Relaxed surfaces of Hf6N5 (C2/m)

Miller indices refer to the conventional cell with roughly a = 5.6 Å, b = 9.6 Å, c = 5.5 Å, beta = 109.7°. A slab's termination, or an adsorbate's site, needn't be the most stable one. Unless it was free, the lattice is the bulk crystal's, which may come from another functional.

A (131) slab with Hf6N3 beyond the crystal's formula (Hf60N48), relaxed in r2SCAN:
108
Lattice="9.0622 0 0 -4.5175 13.5519 0 0 0 24.0999" pbc="T T F"
N 2.275 2.262 7.431
N 6.769 2.255 7.433
N 6.789 6.735 7.407
N 4.511 9.03 7.417
N -2.261 11.319 7.417
N 4.532 13.525 7.42
N 4.523 0 7.518
N 0.001 4.546 7.455
N 2.261 6.776 7.484
Hf 6.846 0.107 7.639
Hf 0.006 2.241 7.624
Hf 4.513 2.194 7.621
Hf 2.17 4.499 7.641
Hf 6.887 4.484 7.632
Hf -0.045 6.746 7.632
Hf 4.567 6.845 7.625
Hf -2.34 9.006 7.584
Hf 2.327 8.976 7.596
Hf -0.096 11.333 7.619
Hf 4.654 11.29 7.629
Hf 2.222 0.046 7.655
Hf 9.055 0.018 9.804
Hf 2.272 2.288 9.817
N 4.527 2.257 9.771
Hf 6.78 2.258 9.808
Hf -0.003 4.522 9.822
N 2.265 4.532 9.8
Hf 4.522 4.523 9.811
N 6.782 4.547 9.792
N 0.004 6.753 9.799
Hf 2.259 6.773 9.761
N 4.519 6.771 9.801
Hf 6.799 6.766 9.786
Hf 0.011 9.049 9.781
N 2.309 9.028 9.78
Hf 4.559 9.03 9.79
Hf -2.244 11.27 9.806
N 0.012 11.31 9.796
Hf 2.254 11.275 9.806
N 4.525 11.338 9.78
N -2.251 13.532 9.788
Hf 0.016 13.538 9.786
N 2.268 13.546 9.794
N 0 0 12.05
N 4.529 4.512 12.034
Hf 6.805 4.485 11.992
N -2.259 6.776 12.05
Hf -0.04 6.775 12.048
N 4.538 9.01 12.038
Hf 2.277 9.062 12.049
N -2.25 11.318 12.05
Hf 0.006 11.268 12.038
N 2.287 11.287 12.016
Hf 4.56 11.263 11.975
Hf 2.326 13.55 12.046
Hf 2.219 0.002 12.053
N 6.795 2.234 12.05
Hf -0.016 2.289 12.125
N 2.258 2.265 12.084
Hf 4.539 2.284 12.062
N 0.007 4.542 12.062
Hf 2.268 4.489 12.051
Hf 4.585 6.777 12.052
N 0.015 9.04 12.066
Hf -2.26 9.067 12.108
N 2.277 0.006 14.306
Hf 4.528 0.014 14.314
N 6.796 0.02 14.312
N 0.02 2.214 14.32
N 4.532 2.242 14.304
Hf 2.291 2.277 14.294
Hf 6.788 2.282 14.294
Hf -0.014 4.522 14.31
N 2.236 4.524 14.32
Hf 4.533 4.503 14.319
Hf -2.254 6.786 14.314
N 0.026 6.781 14.299
Hf 2.286 6.779 14.339
N 4.541 6.799 14.301
N -2.238 9.005 14.308
Hf 0.023 9.029 14.289
N 2.28 9.02 14.3
Hf 4.547 9.03 14.278
Hf -2.235 11.294 14.292
N 0.017 11.295 14.329
Hf 2.273 11.264 14.283
Hf -4.51 13.534 14.296
Hf 2.323 13.506 16.445
Hf 4.641 2.219 16.481
Hf -0.109 2.262 16.471
Hf 6.884 4.545 16.516
Hf 2.218 4.576 16.504
Hf -0.023 6.707 16.475
Hf 4.589 6.806 16.467
Hf -2.342 9.068 16.468
Hf 2.375 9.053 16.459
Hf 4.539 11.31 16.476
Hf 0.032 11.358 16.479
Hf -2.302 13.445 16.461
N 4.539 0 16.582
N 2.283 6.776 16.616
N 4.543 9.006 16.645
N 0.013 0.027 16.68
N 6.805 2.233 16.683
N 0.034 4.522 16.683
N -2.245 6.817 16.693
N -2.224 11.297 16.667
N 2.269 11.29 16.668

A (131) slab with Hf6N beyond the crystal's formula (Hf60N46), relaxed in r2SCAN:
106
Lattice="9.0622 0 0 -4.5175 13.5519 0 0 0 24.0999" pbc="T T F"
N 2.273 2.268 7.435
N 6.775 2.263 7.442
N 6.803 6.739 7.389
N 2.236 6.773 7.393
N 4.514 9.055 7.369
N -2.258 11.313 7.429
N 4.54 13.538 7.423
N 0 4.545 7.466
N 0.01 13.546 7.516
Hf 6.844 0.107 7.645
Hf 0.013 2.238 7.624
Hf 4.516 2.195 7.624
Hf 2.197 4.521 7.636
Hf 6.866 4.501 7.637
Hf -0.033 6.739 7.609
Hf 4.552 6.844 7.555
Hf 2.348 8.946 7.592
Hf -2.365 8.986 7.579
Hf -0.101 11.34 7.618
Hf 4.652 11.285 7.627
Hf 2.227 0.046 7.657
Hf 2.272 6.781 9.728
Hf 9.049 0.024 9.805
Hf 2.285 2.287 9.815
N 4.536 2.275 9.782
Hf 6.77 2.263 9.811
Hf 0.008 4.538 9.82
N 2.25 4.519 9.807
Hf 4.511 4.542 9.799
N 6.808 4.527 9.799
N 0 6.736 9.773
Hf -2.257 6.771 9.778
Hf 0.032 9.039 9.779
N 2.29 9.038 9.787
Hf 4.537 9.019 9.783
Hf -2.244 11.272 9.805
N 0.01 11.301 9.793
Hf 2.256 11.267 9.802
N 4.532 11.324 9.78
N -2.254 13.532 9.792
Hf 0.018 13.536 9.794
N 2.266 13.54 9.802
N 0 0 12.05
Hf 6.8 4.526 12
N -2.259 6.776 12.05
Hf -0.048 6.778 11.992
N 0.011 9.049 12.049
Hf 2.266 9.011 12.047
N 4.528 9.028 12.05
N -2.254 11.298 12.049
Hf 0.006 11.251 12.036
N 2.288 11.259 12.014
Hf 4.556 11.256 11.964
Hf -2.299 13.548 12.049
Hf 6.844 0.004 12.051
Hf -0.011 2.296 12.136
N 2.256 2.293 12.085
Hf 4.539 2.301 12.063
N 6.799 2.254 12.051
N 0.017 4.523 12.05
Hf 2.279 4.541 12.053
N 4.533 4.503 12.051
Hf 4.593 6.774 12.108
Hf -2.255 9.026 12.1
N 2.279 0.012 14.298
Hf 4.527 0.016 14.305
N 6.799 0.02 14.307
N 0.012 2.228 14.32
Hf 2.289 2.285 14.298
N 4.535 2.251 14.307
Hf 6.789 2.28 14.295
Hf 0.007 4.533 14.317
N 2.255 4.514 14.312
Hf 4.513 4.513 14.321
Hf -2.261 6.781 14.322
N 4.545 6.816 14.327
N -2.263 9.025 14.301
Hf 0.034 9.01 14.301
N 2.294 9.033 14.293
Hf 4.537 9.014 14.28
Hf -2.225 11.289 14.289
N 0.009 11.277 14.318
Hf 2.259 11.265 14.285
Hf -4.505 13.528 14.295
Hf 2.273 6.771 14.372
Hf 2.317 13.506 16.443
Hf 4.646 2.212 16.482
Hf -0.107 2.267 16.473
Hf 2.197 4.606 16.508
Hf 6.91 4.566 16.521
Hf -0.007 6.708 16.545
Hf 4.578 6.812 16.491
Hf 2.348 9.031 16.463
Hf -2.322 9.051 16.463
Hf 4.532 11.314 16.476
Hf 0.029 11.357 16.476
Hf -2.299 13.445 16.455
N 4.535 0.005 16.583
N 4.545 9.007 16.634
N 0.005 0.014 16.676
N 6.802 2.239 16.671
N 0.031 4.497 16.731
N -2.258 6.813 16.711
N 2.309 6.779 16.707
N -2.23 11.289 16.658
N 2.272 11.284 16.665

A (131) slab with Hf6N beyond the crystal's formula (Hf60N46), relaxed in r2SCAN:
106
Lattice="7.1425 0 0 -1.4108 17.1943 0 0 0 24.0999" pbc="T T F"
N 5.714 2.882 7.434
N 2.887 8.61 7.378
N 5.71 10.047 7.399
N 2.859 15.747 7.435
N -1.378 17.175 7.431
N 2.83 1.443 7.454
N 1.425 4.283 7.48
N 4.294 12.907 7.487
Hf 5.016 0.718 7.622
Hf 3.548 3.469 7.65
Hf 6.469 4.933 7.6
Hf 2.138 6.48 7.638
Hf 5.002 7.956 7.585
Hf 0.746 9.315 7.563
Hf 3.616 10.703 7.624
Hf -0.772 12.137 7.612
Hf 2.222 13.646 7.605
Hf 4.935 15.135 7.643
Hf 0.782 16.584 7.643
Hf 0.657 2.134 7.655
Hf 2.874 1.426 9.833
N 0.735 2.146 9.802
Hf 5.693 2.869 9.81
N 3.556 3.581 9.816
Hf 1.44 4.308 9.761
N 6.426 4.975 9.793
Hf 4.307 5.728 9.78
N 2.161 6.43 9.816
Hf 0.005 7.148 9.751
N 4.973 7.895 9.784
Hf 2.874 8.576 9.751
Hf 5.731 10.037 9.776
N 3.609 10.74 9.797
Hf 1.415 11.464 9.764
N -0.729 12.191 9.804
Hf 4.296 12.903 9.759
N 2.171 13.64 9.793
Hf 0.023 14.304 9.797
N 5.012 15.042 9.816
Hf 2.866 15.766 9.812
N 0.685 16.475 9.798
Hf 5.73 17.191 9.807
Hf 6.404 5.035 12.046
N 4.294 5.732 12.02
Hf 2.164 6.495 12.028
N 0.033 7.151 12.019
Hf 5.045 7.885 11.955
N 2.865 8.597 12.023
N 5.7 10.044 12.032
Hf 3.57 10.698 12.032
Hf -0.676 12.173 12.042
N 0.017 14.329 12.033
Hf 0.766 16.478 11.999
N 0.001 0 12.077
Hf 4.963 0.712 12.145
N 2.833 1.446 12.081
Hf 0.702 2.102 12.072
N 5.714 2.865 12.08
Hf 3.605 3.562 12.054
Hf 0.689 9.313 12.101
N 1.438 11.462 12.067
Hf 2.131 13.619 12.058
Hf 5.028 15.094 12.068
N 2.898 15.747 12.068
Hf 7.134 0.021 14.349
N 5.035 0.702 14.316
Hf 2.861 1.449 14.349
N 0.704 2.167 14.284
Hf 5.701 2.869 14.32
N 3.582 3.622 14.307
Hf 1.426 4.289 14.339
N 6.452 5.017 14.284
Hf 4.316 5.728 14.29
N 2.131 6.451 14.298
Hf -0.008 7.171 14.267
Hf 2.867 8.6 14.293
N 0.77 9.316 14.302
Hf 5.732 10.025 14.288
N 3.586 10.75 14.284
Hf 1.432 11.487 14.302
N -0.716 12.151 14.307
Hf 4.301 12.889 14.341
N 2.184 13.6 14.296
Hf 0.04 14.327 14.336
N 4.989 15.051 14.303
Hf 2.867 15.754 14.324
Hf 2.209 6.463 16.445
Hf 5.006 0.641 16.515
Hf 0.728 2.117 16.461
Hf 3.539 3.664 16.5
Hf 6.46 5.128 16.45
Hf 4.992 7.88 16.478
Hf 0.673 9.208 16.457
Hf 3.662 10.656 16.457
Hf -0.767 12.146 16.495
Hf 2.227 13.654 16.488
Hf 4.981 15.089 16.476
Hf 0.709 16.476 16.537
N 1.441 4.314 16.62
N 0.036 7.154 16.646
N 4.303 12.884 16.612
N 4.294 5.715 16.666
N 2.833 8.616 16.669
N 5.738 10.044 16.665
N 2.887 15.744 16.701
N 5.711 17.182 16.722
